Relaxed structures: P63/mmc Ru(0001) on C2/c Cu6Sn5(100)

11 cells of Ru(0001) on 1 of Cu6Sn5(100), with [5-4-10] along [010]; the film is strained by +3.9% and −1.4% in the plane and −0.4% along its normal. The learned potential PET-MAD placed the film on the substrate, for up to three pairs of terminations. DFT then relaxed up to 6 Å on each side of the interface, with the rest of the substrate held and the rest of the film rigid, and the same atoms of each slab alone.

The interface (Cu36Ru66Sn30), relaxed in r2SCAN+rVV10:
132
Lattice="7.2367 0 0 0 9.8239 0 0 0 40.32" pbc="T T F"
Sn 4.704 1.165 6.552
Cu 3.947 3.731 6.623
Sn 2.517 6.07 6.556
Cu 3.28 8.64 6.623
Sn 6.374 4.41 7.266
Sn 0.853 9.327 7.265
Cu 7.101 1.897 7.629
Cu 0.128 6.81 7.627
Sn 2.405 2.675 8.373
Sn 4.831 7.585 8.368
Cu 3.351 0.115 8.7
Cu 3.882 5.029 8.701
Sn 5.718 0.816 9.617
Sn 1.518 5.736 9.619
Cu 1.111 0.79 9.713
Cu 0.048 3.306 9.664
Cu 6.124 5.702 9.714
Cu 7.185 8.218 9.664
Cu 3.395 1.439 10.821
Sn 4.825 3.691 10.827
Cu 3.841 6.352 10.819
Sn 2.413 8.604 10.826
Cu 0.027 4.661 11.765
Cu 7.21 9.573 11.765
Sn 1.123 2.227 11.985
Sn 6.113 7.139 11.985
Sn 4.742 0.231 12.77
Sn 2.495 5.144 12.77
Cu 3.591 2.709 12.989
Cu 3.646 7.621 12.989
Sn 6.066 3.627 13.915
Sn 1.171 8.539 13.915
Cu 7.058 1.012 13.984
Cu 0.179 5.924 13.984
Sn 2.182 1.638 15.082
Cu 4.794 1.638 15.082
Cu 3.618 4.094 15.082
Cu 2.443 6.55 15.082
Sn 5.054 6.55 15.082
Cu 3.618 9.006 15.082
Cu 7.058 2.265 16.181
Sn 1.171 4.561 16.25
Cu 0.179 7.176 16.181
Sn 6.066 9.473 16.25
Cu 3.59 0.631 17.111
Cu 3.7 5.505 17.089
Sn 4.819 3.091 17.366
Sn 2.449 8.012 17.354
Sn 1.121 1.037 18.223
Sn 6.254 6.002 18.353
Cu 7.135 3.45 18.597
Cu 0.111 8.432 18.57
Sn 2.356 4.345 19.039
Sn 4.901 9.339 19.099
Cu 3.835 6.763 19.152
Cu 3.485 1.845 19.291
Cu 1.1 2.342 20.746
Sn 5.699 2.32 20.9
Cu 0.326 4.604 20.993
Cu 6.891 7.262 21.04
Sn 2.336 0.158 21.118
Sn 5.014 5.397 21.107
Sn 2.128 6.585 21.066
Cu 6.699 9.656 21.058
Cu 3.267 3.375 21.225
Cu 4.402 8.121 21.255
Ru 0.019 2.977 23.246
Ru 0.662 0.294 23.315
Ru 5.292 1.121 23.307
Ru 2.614 2.054 23.306
Ru 4.632 3.818 23.322
Ru 1.978 4.725 23.25
Ru 6.612 5.654 23.297
Ru 3.941 6.557 23.333
Ru 5.936 8.331 23.323
Ru 1.259 7.484 23.355
Ru 3.321 9.198 23.402
Ru 1.081 1.814 25.348
Ru 5.717 2.664 25.342
Ru 3.061 3.585 25.341
Ru 0.44 4.466 25.334
Ru 2.39 6.258 25.349
Ru 6.353 0.004 25.381
Ru 3.721 0.924 25.366
Ru 5.047 5.363 25.354
Ru 6.992 7.158 25.387
Ru 4.397 8.03 25.405
Ru 1.73 8.96 25.385
Ru 0.651 0.313 27.474
Ru 5.264 1.195 27.476
Ru 2.624 2.091 27.471
Ru 7.23 2.984 27.473
Ru 4.601 3.865 27.459
Ru 1.968 4.76 27.469
Ru 6.582 5.644 27.474
Ru 3.937 6.541 27.477
Ru 1.313 7.438 27.477
Ru 5.922 8.338 27.487
Ru 3.289 9.232 27.476
Ru 6.347 0.017 29.599
Ru 3.716 0.91 29.599
Ru 1.084 1.803 29.599
Ru 5.689 2.696 29.599
Ru 3.058 3.589 29.599
Ru 0.426 4.482 29.599
Ru 5.031 5.375 29.599
Ru 2.4 6.268 29.599
Ru 7.005 7.162 29.599
Ru 4.373 8.055 29.599
Ru 1.742 8.948 29.599
Ru 0.653 0.299 31.738
Ru 5.258 1.192 31.738
Ru 2.627 2.085 31.738
Ru 7.232 2.978 31.738
Ru 4.6 3.871 31.738
Ru 1.969 4.764 31.738
Ru 6.574 5.658 31.738
Ru 3.942 6.551 31.738
Ru 1.311 7.444 31.738
Ru 5.916 8.337 31.738
Ru 3.284 9.23 31.738
Ru 6.335 0.031 33.781
Ru 3.703 0.924 33.781
Ru 1.071 1.817 33.781
Ru 5.677 2.71 33.781
Ru 3.045 3.603 33.781
Ru 0.414 4.496 33.781
Ru 5.019 5.389 33.781
Ru 2.387 6.283 33.781
Ru 6.992 7.176 33.781
Ru 4.361 8.069 33.781
Ru 1.729 8.962 33.781

The strained slab of P63/mmc Ru(0001) alone (Ru66), relaxed in r2SCAN+rVV10:
66
Lattice="7.2367 0 0 0 9.8239 0 0 0 24" pbc="T T F"
Ru 0.679 0.297 6.789
Ru 5.284 1.19 6.789
Ru 2.653 2.083 6.789
Ru 0.021 2.976 6.789
Ru 4.626 3.869 6.789
Ru 1.995 4.762 6.789
Ru 6.6 5.655 6.789
Ru 3.968 6.548 6.789
Ru 1.337 7.441 6.789
Ru 5.942 8.334 6.789
Ru 3.311 9.227 6.789
Ru 6.367 0.02 8.81
Ru 3.735 0.913 8.81
Ru 1.104 1.806 8.81
Ru 5.709 2.699 8.81
Ru 3.077 3.592 8.81
Ru 0.446 4.485 8.81
Ru 5.051 5.378 8.81
Ru 2.419 6.271 8.81
Ru 7.024 7.164 8.81
Ru 4.393 8.057 8.81
Ru 1.761 8.95 8.81
Ru 0.676 0.301 10.931
Ru 5.281 1.195 10.931
Ru 2.649 2.088 10.931
Ru 0.018 2.981 10.931
Ru 4.623 3.874 10.931
Ru 1.991 4.767 10.931
Ru 6.596 5.66 10.931
Ru 3.965 6.553 10.931
Ru 1.333 7.446 10.931
Ru 5.939 8.339 10.931
Ru 3.307 9.232 10.931
Ru 6.367 0.026 13.052
Ru 3.736 0.919 13.052
Ru 1.104 1.812 13.052
Ru 5.709 2.706 13.052
Ru 3.078 3.599 13.052
Ru 0.446 4.492 13.052
Ru 5.051 5.385 13.052
Ru 2.42 6.278 13.052
Ru 7.025 7.171 13.052
Ru 4.394 8.064 13.052
Ru 1.762 8.957 13.052
Ru 0.673 0.309 15.191
Ru 5.278 1.202 15.191
Ru 2.647 2.095 15.191
Ru 0.015 2.988 15.191
Ru 4.62 3.881 15.191
Ru 1.989 4.774 15.191
Ru 6.594 5.667 15.191
Ru 3.962 6.56 15.191
Ru 1.331 7.453 15.191
Ru 5.936 8.346 15.191
Ru 3.304 9.239 15.191
Ru 6.355 0.04 17.234
Ru 3.723 0.934 17.234
Ru 1.091 1.827 17.234
Ru 5.697 2.72 17.234
Ru 3.065 3.613 17.234
Ru 0.433 4.506 17.234
Ru 5.039 5.399 17.234
Ru 2.407 6.292 17.234
Ru 7.012 7.185 17.234
Ru 4.381 8.078 17.234
Ru 1.749 8.971 17.234

The interface (Cu36Ru66Sn30), relaxed in r2SCAN+rVV10:
132
Lattice="7.2367 0 0 0 9.8239 0 0 0 40.96" pbc="T T F"
Sn 6.235 1.879 6.764
Sn 1.001 6.79 6.76
Cu 0.126 4.213 7.088
Cu 7.111 9.12 7.09
Sn 4.963 4.848 7.859
Sn 2.27 9.757 7.858
Cu 4.841 0.044 8.033
Cu 3.761 2.361 8.036
Cu 2.394 4.956 8.033
Cu 3.477 7.271 8.038
Sn 1.247 2.819 9.03
Sn 5.989 7.73 9.028
Cu 7.097 0.613 9.15
Cu 0.14 5.525 9.15
Cu 3.629 3.85 10.069
Cu 3.606 8.762 10.07
Sn 4.806 1.417 10.331
Sn 2.433 6.328 10.331
Sn 6.087 4.31 11.044
Sn 1.151 9.222 11.044
Cu 0.021 1.913 11.297
Cu 7.216 6.828 11.295
Sn 2.448 2.809 12.208
Sn 4.789 7.721 12.208
Cu 3.44 0.194 12.276
Cu 3.797 5.106 12.276
Cu 1.175 0.82 13.375
Sn 5.801 0.82 13.375
Cu 0 3.276 13.375
Sn 1.436 5.732 13.375
Cu 6.062 5.732 13.375
Cu 0 8.188 13.375
Cu 3.44 1.447 14.473
Sn 4.789 3.743 14.542
Cu 3.797 6.359 14.473
Sn 2.448 8.655 14.542
Cu 0.027 4.661 15.468
Cu 7.21 9.573 15.468
Sn 1.123 2.227 15.687
Sn 6.113 7.139 15.687
Sn 4.742 0.231 16.473
Sn 2.495 5.144 16.473
Cu 3.591 2.709 16.692
Cu 3.646 7.621 16.692
Cu 7.001 1.038 17.548
Sn 6.007 3.684 17.577
Cu 0.206 5.92 17.629
Sn 1.232 8.535 17.554
Sn 2.194 1.49 18.639
Sn 5.032 6.481 18.74
Cu 4.755 1.775 18.877
Cu 2.461 6.528 18.868
Cu 3.553 8.93 18.945
Cu 3.577 4.056 18.963
Cu 7.122 2.303 19.601
Sn 6.053 9.491 19.585
Cu 0.217 7.271 19.69
Sn 1.125 4.606 19.952
Sn 4.295 2.779 21.365
Cu 3.317 5.306 21.402
Sn 2.47 7.901 21.352
Cu 4.299 0.013 21.474
Sn 1.347 1.143 21.546
Sn 6.085 6.074 21.58
Cu 6.953 3.432 21.72
Cu 7.093 8.726 21.705
Ru 3.336 1.287 23.624
Ru 5.946 0.384 23.694
Ru 2.635 3.973 23.68
Ru 2.032 6.588 23.708
Ru 3.981 8.427 23.689
Ru 1.342 9.289 23.73
Ru 0.65 2.216 23.821
Ru 5.352 3.063 23.77
Ru 0.034 4.858 23.785
Ru 4.603 5.753 23.751
Ru 6.607 7.496 23.813
Ru 4.399 0.12 25.732
Ru 3.72 2.791 25.747
Ru 1.802 0.992 25.777
Ru 6.353 1.885 25.806
Ru 1.122 3.7 25.819
Ru 5.716 4.592 25.795
Ru 3.071 5.449 25.782
Ru 0.482 6.366 25.813
Ru 5.038 7.268 25.787
Ru 2.439 8.135 25.762
Ru 7.026 9.07 25.776
Ru 5.927 0.394 27.901
Ru 3.316 1.295 27.883
Ru 0.678 2.183 27.889
Ru 5.271 3.081 27.893
Ru 2.66 3.968 27.905
Ru 0.013 4.87 27.901
Ru 4.613 5.768 27.891
Ru 2.005 6.659 27.902
Ru 6.595 7.551 27.892
Ru 3.96 8.453 27.89
Ru 1.336 9.323 27.886
Ru 4.394 0.12 30.018
Ru 1.763 1.013 30.018
Ru 6.368 1.906 30.018
Ru 3.736 2.799 30.018
Ru 1.105 3.692 30.018
Ru 5.71 4.585 30.018
Ru 3.079 5.478 30.018
Ru 0.447 6.371 30.018
Ru 5.052 7.264 30.018
Ru 2.421 8.157 30.018
Ru 7.026 9.05 30.018
Ru 5.937 0.402 32.158
Ru 3.305 1.295 32.158
Ru 0.674 2.188 32.158
Ru 5.279 3.081 32.158
Ru 2.647 3.974 32.158
Ru 0.016 4.867 32.158
Ru 4.621 5.76 32.158
Ru 1.989 6.653 32.158
Ru 6.595 7.547 32.158
Ru 3.963 8.44 32.158
Ru 1.331 9.333 32.158
Ru 4.382 0.134 34.2
Ru 1.75 1.027 34.2
Ru 6.355 1.92 34.2
Ru 3.724 2.813 34.2
Ru 1.092 3.706 34.2
Ru 5.697 4.599 34.2
Ru 3.066 5.492 34.2
Ru 0.434 6.385 34.2
Ru 5.039 7.278 34.2
Ru 2.408 8.171 34.2
Ru 7.013 9.065 34.2

The interface (Cu36Ru66Sn30), relaxed in r2SCAN+rVV10:
132
Lattice="7.2367 0 0 0 9.8239 0 0 0 40.96" pbc="T T F"
Sn 6.291 4.274 6.744
Sn 0.934 9.192 6.74
Cu 7.044 6.812 7.046
Cu 0.19 1.898 7.05
Sn 2.65 2.724 7.699
Sn 4.585 7.64 7.7
Cu 3.293 0.071 7.985
Cu 3.943 4.985 7.983
Sn 1.47 5.638 8.749
Sn 5.764 0.724 8.756
Cu 1.169 0.83 9.114
Cu 0.103 3.275 9.082
Cu 6.066 5.744 9.113
Cu 7.133 8.185 9.082
Cu 3.475 1.439 10.094
Cu 3.76 6.348 10.094
Sn 4.862 3.676 10.158
Sn 2.376 8.586 10.156
Cu 0.068 4.696 11.115
Cu 7.169 9.605 11.116
Sn 1.151 2.243 11.331
Sn 6.087 7.153 11.331
Sn 4.742 0.231 12.094
Sn 2.495 5.144 12.094
Cu 3.591 2.709 12.313
Cu 3.646 7.621 12.313
Sn 6.066 3.627 13.239
Sn 1.171 8.539 13.239
Cu 7.058 1.012 13.308
Cu 0.179 5.924 13.308
Sn 2.182 1.638 14.406
Cu 4.794 1.638 14.406
Cu 3.618 4.094 14.406
Cu 2.443 6.55 14.406
Sn 5.054 6.55 14.406
Cu 3.618 9.006 14.406
Cu 7.058 2.265 15.505
Cu 0.179 7.176 15.505
Sn 1.171 4.561 15.573
Sn 6.066 9.473 15.573
Cu 3.591 0.567 16.5
Cu 3.646 5.479 16.5
Sn 4.742 3.045 16.719
Sn 2.495 7.957 16.719
Sn 1.16 1.077 17.415
Sn 6.047 6.013 17.419
Cu 7.161 3.544 17.671
Cu 0.035 8.46 17.688
Sn 2.429 4.383 18.549
Sn 4.77 9.323 18.622
Cu 3.428 1.776 18.821
Cu 3.713 6.678 18.848
Cu 0.038 0.187 19.631
Cu 7.141 5.022 19.625
Cu 1.179 2.435 19.691
Cu 5.959 7.279 19.701
Sn 5.704 2.609 19.783
Sn 1.405 7.46 19.799
Sn 2.33 0.325 21.295
Sn 4.58 5.319 21.385
Cu 3.515 7.818 21.419
Cu 3.653 2.659 21.454
Cu 7.16 1.683 21.704
Sn 1.33 4.152 21.665
Cu 7.105 6.348 21.698
Sn 6.06 8.988 21.658
Ru 5.187 2.185 23.733
Ru 3.201 3.959 23.704
Ru 1.879 8.409 23.736
Ru 4.427 9.275 23.733
Ru 7.122 0.382 23.843
Ru 2.512 1.302 23.765
Ru 5.839 4.861 23.774
Ru 1.202 5.775 23.819
Ru 3.813 6.649 23.764
Ru 0.486 3.018 23.862
Ru 6.493 7.528 23.856
Ru 5.54 0.654 25.799
Ru 3.602 2.456 25.798
Ru 6.194 3.319 25.838
Ru 1.646 4.232 25.839
Ru 4.251 5.12 25.81
Ru 2.282 6.921 25.826
Ru 4.89 7.799 25.819
Ru 2.913 9.59 25.805
Ru 0.977 1.542 25.874
Ru 6.886 5.99 25.853
Ru 0.316 8.681 25.855
Ru 7.087 0.36 27.939
Ru 2.514 1.264 27.946
Ru 5.115 2.144 27.939
Ru 0.516 3.049 27.942
Ru 3.164 3.938 27.934
Ru 5.778 4.83 27.947
Ru 1.187 5.729 27.945
Ru 3.807 6.611 27.936
Ru 6.434 7.505 27.943
Ru 1.848 8.406 27.945
Ru 4.463 9.299 27.928
Ru 5.556 0.647 30.065
Ru 0.951 1.54 30.065
Ru 3.583 2.433 30.065
Ru 6.214 3.326 30.065
Ru 1.609 4.22 30.065
Ru 4.24 5.113 30.065
Ru 6.872 6.006 30.065
Ru 2.267 6.899 30.065
Ru 4.898 7.792 30.065
Ru 0.293 8.685 30.065
Ru 2.925 9.578 30.065
Ru 7.099 0.365 32.205
Ru 2.493 1.258 32.205
Ru 5.125 2.151 32.205
Ru 0.52 3.044 32.205
Ru 3.151 3.937 32.205
Ru 5.783 4.83 32.205
Ru 1.178 5.723 32.205
Ru 3.809 6.617 32.205
Ru 6.441 7.51 32.205
Ru 1.835 8.403 32.205
Ru 4.467 9.296 32.205
Ru 5.543 0.633 34.247
Ru 0.938 1.526 34.247
Ru 3.57 2.419 34.247
Ru 6.201 3.312 34.247
Ru 1.596 4.205 34.247
Ru 4.228 5.098 34.247
Ru 6.859 5.992 34.247
Ru 2.254 6.885 34.247
Ru 4.886 7.778 34.247
Ru 0.281 8.671 34.247
Ru 2.912 9.564 34.247
